Relaxed structures: Ta on AlGaSb2(110)

The contact is strained to fit the semiconductor's face, in one or more orientations, and the learned potential PET-MAD chose the terminations. DFT then relaxed each cell, with the semiconductor's middle held.

A periodic cell with two interfaces (Al28Ga28Sb56Ta80), relaxed in r2SCAN:
192
Lattice="4.3582 6.1521 0 -13.0747 6.1521 0 -4.3356 -1.6683 42.3948" pbc="T T T"
Sb -2.179 1.532 1.09
Ga -13.075 6.152 1.09
Ga -8.716 6.152 1.09
Ga -4.358 6.152 1.09
Ga 0 6.152 1.09
Sb -10.896 7.684 1.09
Sb -6.537 7.684 1.09
Sb -2.179 7.684 1.09
Al -6.537 3.076 3.269
Al -2.179 3.076 3.269
Sb -8.717 4.62 3.269
Sb -4.358 4.62 3.269
Sb 0 4.62 3.269
Al -10.896 9.228 3.269
Al -6.537 9.228 3.269
Sb -8.716 10.772 3.269
Sb -2.179 1.532 5.448
Ga -13.075 6.152 5.448
Ga -8.716 6.152 5.448
Ga -4.358 6.152 5.448
Ga 0 6.152 5.448
Sb -10.896 7.684 5.448
Sb -6.537 7.684 5.448
Sb -2.179 7.684 5.448
Al -6.503 3.073 7.634
Al -2.148 3.103 7.595
Sb -8.699 4.582 7.582
Al -6.549 9.237 7.605
Al -10.904 9.291 7.599
Sb -8.714 10.78 7.596
Sb -4.331 4.639 7.672
Sb 0.006 4.685 7.673
Sb -2.028 1.553 9.74
Ga -8.688 6.173 9.684
Sb -10.855 7.667 9.746
Ga -12.952 6.069 9.827
Ga -4.338 6.224 9.848
Ga 0.108 6.294 9.819
Sb -6.53 7.702 9.777
Sb -2.136 7.757 9.871
Al -2.171 3.442 11.59
Sb -8.769 10.345 11.727
Sb -8.908 4.509 11.825
Al -6.636 3.096 12.135
Sb -4.469 4.703 12.198
Sb -0.178 5.098 12.173
Al -6.519 8.78 12.236
Sb -11.018 7.557 12.663
Ta -11.182 5.086 13.83
Ga -5.912 6.819 13.801
Sb -2.891 7.297 13.85
Al -4.603 2.119 14.033
Sb -1.753 2.425 14.002
Al 1.084 3.529 13.996
Ga -8.478 5.942 14.054
Ga -9.548 10.852 14.186
Ta -5.953 4.289 14.993
Ta -0.485 5.714 15.041
Ta -8.557 3.423 15.05
Ta -3.243 4.819 15.059
Ta -9.748 8.082 15.143
Ta -12.496 7.181 15.187
Sb -6.98 8.904 15.439
Ga -2.156 0.242 15.602
Ta -4.648 7.074 16.354
Ta -6.252 1.663 16.465
Ta -3.549 2.441 16.507
Ta -0.769 3.243 16.486
Ta -10.079 5.483 16.457
Ta -7.342 6.242 16.466
Ta -11.157 10.048 16.529
Ta -12.829 4.821 16.633
Ta -5.004 4.522 17.723
Ta -7.678 3.713 17.778
Ta -2.268 5.259 17.754
Ta 0.456 6.037 17.802
Ta -8.779 8.341 17.848
Ta -11.482 7.552 17.872
Ta -1.132 0.725 18.02
Ta -5.981 9.132 17.996
Ta -5.356 1.95 19.14
Ta -3.697 7.32 19.13
Ta -2.632 2.753 19.177
Ta 0.117 3.485 19.198
Ta -9.114 5.775 19.177
Ta -6.411 6.546 19.174
Ta -10.222 10.381 19.247
Ta -11.847 5.04 19.271
Ta -2.996 0.162 20.509
Ta -6.798 4.001 20.502
Ta -4.102 4.784 20.477
Ta -1.381 5.544 20.489
Ta -9.493 3.24 20.583
Ta -13.3 7.087 20.618
Ta -10.582 7.843 20.57
Ta -7.864 8.617 20.575
Ta -4.47 2.223 21.847
Ta -2.831 7.603 21.843
Ta -1.736 3.009 21.867
Ta 1.013 3.765 21.889
Ta -13.685 4.521 21.945
Ta -10.956 5.299 21.937
Ta -8.241 6.069 21.917
Ta -5.545 6.836 21.881
Ta -2.1 0.438 23.196
Ta -5.926 4.294 23.197
Ta -3.213 5.061 23.181
Ta -0.465 5.819 23.176
Ta -12.435 7.351 23.235
Ta -8.639 3.518 23.264
Ta -9.72 8.118 23.266
Ta -7.006 8.888 23.269
Ta -6.266 1.745 24.547
Ta -3.535 2.514 24.53
Ta -0.809 3.277 24.559
Ta -4.649 7.107 24.579
Ta -11.152 10.181 24.599
Ta -12.806 4.793 24.662
Ta -10.093 5.561 24.664
Ta -7.388 6.342 24.679
Ta -3.93 -0.069 25.84
Ta -5.053 4.556 25.822
Ta -2.303 5.316 25.826
Ta -10.502 2.974 25.882
Ta -14.296 6.851 25.861
Ta -11.536 7.591 25.911
Ta -7.73 3.787 25.967
Ta -8.852 8.395 25.965
Ta -2.518 2.807 27.246
Ta -3.554 7.409 27.244
Ta -5.224 2.041 27.253
Ta 0.224 3.609 27.313
Ta -9.145 5.882 27.328
Ta -10.163 10.487 27.341
Ta -11.825 5.086 27.457
Ta -6.401 6.624 27.463
Al -3.092 0.26 28.298
Al -1.305 5.578 28.296
Sb -4.059 4.91 28.433
Al -10.826 7.986 28.429
Sb -9.502 3.214 28.487
Sb -13.487 7.252 28.506
Ta -6.794 4.063 28.554
Sb -8.208 8.509 28.727
Ga -3.793 2.464 29.778
Sb -6.508 1.471 29.887
Ga 0.274 3.935 29.976
Ga -13.07 4.592 30.29
Sb -10.787 6.077 30.397
Sb -6.343 6.03 30.47
Ga -8.603 4.645 30.748
Sb -15.409 5.805 30.79
Sb -4.274 3.074 32.501
Sb -13.178 9.069 32.483
Sb -8.712 9.162 32.533
Al -6.474 1.603 32.644
Al -6.593 7.565 32.641
Al -10.932 7.653 32.6
Al -2.254 1.402 32.804
Sb -8.767 2.946 32.75
Ga 0.002 4.438 34.71
Sb -2.131 6.041 34.717
Ga -13.039 4.467 34.763
Ga -8.732 4.532 34.842
Ga -4.309 4.522 34.766
Sb -6.525 6.005 34.783
Sb -10.897 6.056 34.752
Sb -15.236 5.937 34.86
Al -6.515 1.408 36.947
Al -2.157 1.408 36.947
Sb -13.052 2.952 36.947
Sb -8.694 2.952 36.947
Sb -4.336 2.952 36.947
Al -10.873 7.56 36.947
Al -6.515 7.56 36.947
Sb -13.052 9.104 36.947
Sb -6.515 -0.136 39.126
Ga -13.052 4.484 39.126
Ga -8.694 4.484 39.126
Ga -4.336 4.484 39.126
Ga 0.023 4.484 39.126
Sb -15.231 6.016 39.126
Sb -10.873 6.016 39.126
Sb -6.515 6.016 39.126
Al -6.515 1.408 41.305
Al -2.157 1.408 41.305
Sb -13.052 2.952 41.305
Sb -8.694 2.952 41.305
Sb -4.336 2.952 41.305
Al -10.873 7.56 41.305
Al -6.515 7.56 41.305
Sb -13.052 9.104 41.305

A periodic cell with two interfaces (Al21Ga19Sb41Ta65), relaxed in r2SCAN:
146
Lattice="0 6.1521 0 -13.0747 0 0 2.7152 1.6998 42.6696" pbc="T T T"
Sb -10.896 1.532 1.09
Sb -6.537 1.532 1.09
Sb -2.179 1.532 1.09
Ga -8.716 6.152 1.09
Ga -4.358 6.152 1.09
Ga 0 6.152 1.09
Al -10.896 3.076 3.269
Al -6.537 3.076 3.269
Al -2.179 3.076 3.269
Sb -8.716 4.62 3.269
Sb -4.358 4.62 3.269
Sb 0 4.62 3.269
Sb -10.896 1.532 5.448
Sb -6.537 1.532 5.448
Sb -2.179 1.532 5.448
Ga -8.717 6.152 5.448
Ga -4.358 6.152 5.448
Ga 0 6.152 5.448
Al -10.875 3.112 7.605
Al -6.562 3.111 7.606
Sb -4.355 4.554 7.572
Sb -0.009 4.554 7.571
Al -2.182 3.02 7.659
Sb -8.718 4.691 7.667
Ga 0.113 6.144 9.65
Ga -4.481 6.142 9.651
Sb -2.185 1.407 9.785
Sb -10.965 1.703 9.845
Sb -6.476 1.704 9.847
Ga -8.72 6.35 9.786
Sb -12.118 5.122 12.188
Sb -5.328 5.122 12.191
Sb -8.723 5.199 12.244
Sb -2.188 5.003 12.312
Al -2.191 2.08 12.374
Al -11.832 2.097 12.453
Al -5.61 2.095 12.456
Ga -8.726 2.082 12.886
Ta -3.838 0.572 14.14
Ta -0.537 0.573 14.131
Ta -3.87 3.489 14.17
Ta -0.502 3.489 14.165
Ta -10.357 3.741 14.197
Ta -7.092 3.74 14.196
Ta -10.383 6.613 14.205
Ta -7.068 6.615 14.204
Ta -2.187 2.04 15.909
Ta -11.967 2.073 15.9
Ta -8.723 2.094 15.884
Ta -5.483 2.075 15.904
Ta -2.188 5.107 15.864
Ta -5.424 5.146 15.961
Ta -12.027 5.151 15.96
Ta -8.721 5.178 15.981
Ta -10.358 3.6 17.642
Ta -3.811 3.599 17.641
Ta -0.569 3.603 17.64
Ta -10.37 6.724 17.645
Ta -7.074 6.724 17.648
Ta -3.807 6.658 17.643
Ta -0.569 6.654 17.641
Ta -7.08 3.602 17.659
Ta -8.721 2.083 19.419
Ta -5.443 2.073 19.422
Ta -2.19 2.055 19.396
Ta 1.078 2.07 19.403
Ta -5.437 5.141 19.414
Ta -2.191 5.131 19.421
Ta 1.074 5.144 19.397
Ta -8.721 5.161 19.395
Ta -10.353 6.68 21.127
Ta -10.355 3.619 21.155
Ta -7.08 3.621 21.156
Ta -3.812 3.602 21.188
Ta -0.56 3.606 21.154
Ta -7.083 6.681 21.157
Ta -3.814 6.679 21.163
Ta -0.556 6.676 21.154
Ta -8.716 2.092 22.888
Ta -5.445 2.061 22.938
Ta -2.181 2.058 22.94
Ta 1.075 2.088 22.885
Ta -8.717 5.133 22.89
Ta 1.086 5.128 22.89
Ta -5.45 5.16 22.937
Ta -2.184 5.154 22.943
Ta -10.355 6.694 24.58
Ta -7.102 6.698 24.631
Ta -0.531 6.697 24.634
Ta -10.356 3.605 24.661
Ta -7.132 3.617 24.665
Ta -3.814 3.608 24.657
Ta -0.501 3.612 24.666
Ta -3.815 6.684 24.691
Ta -8.769 2.022 26.434
Ta 1.135 2.02 26.436
Ta -5.482 2.162 26.384
Ta -2.15 2.162 26.388
Ta -5.523 5.084 26.361
Ta -2.104 5.086 26.362
Ta -8.784 5.232 26.405
Ta 1.148 5.23 26.405
Al -7.263 3.658 28.037
Al -0.37 3.657 28.042
Al -3.815 3.686 28.107
Ta -10.354 3.597 28.188
Sb -3.817 6.613 28.191
Sb -6.98 6.713 28.298
Sb -0.654 6.715 28.302
Sb -10.354 6.648 28.404
Sb -8.218 3.41 30.623
Sb 0.581 3.411 30.627
Sb -3.818 3.086 30.701
Ga -6.142 1.663 30.752
Ga -1.494 1.663 30.754
Ga -10.356 1.79 30.775
Al -3.82 4.738 32.798
Al -8.2 4.814 32.884
Al 0.561 4.815 32.886
Sb -6.003 6.278 32.894
Sb -1.636 6.278 32.895
Sb -10.357 6.38 32.902
Ga -5.99 1.705 35.046
Ga -1.652 1.705 35.046
Sb -8.179 3.235 35.038
Sb -3.821 3.248 35.024
Sb 0.538 3.234 35.038
Ga -10.358 1.732 35.086
Al -8.18 4.776 37.222
Al -3.822 4.776 37.222
Al 0.536 4.776 37.222
Sb -10.359 6.32 37.222
Sb -6.001 6.32 37.222
Sb -1.643 6.32 37.222
Ga -10.359 1.7 39.401
Ga -6.001 1.7 39.401
Ga -1.643 1.7 39.401
Sb -8.18 3.232 39.401
Sb -3.822 3.232 39.401
Sb 0.536 3.232 39.401
Al -8.18 4.776 41.58
Al -3.822 4.776 41.58
Al 0.536 4.776 41.58
Sb -10.359 6.32 41.58
Sb -6.001 6.32 41.58
Sb -1.643 6.32 41.58
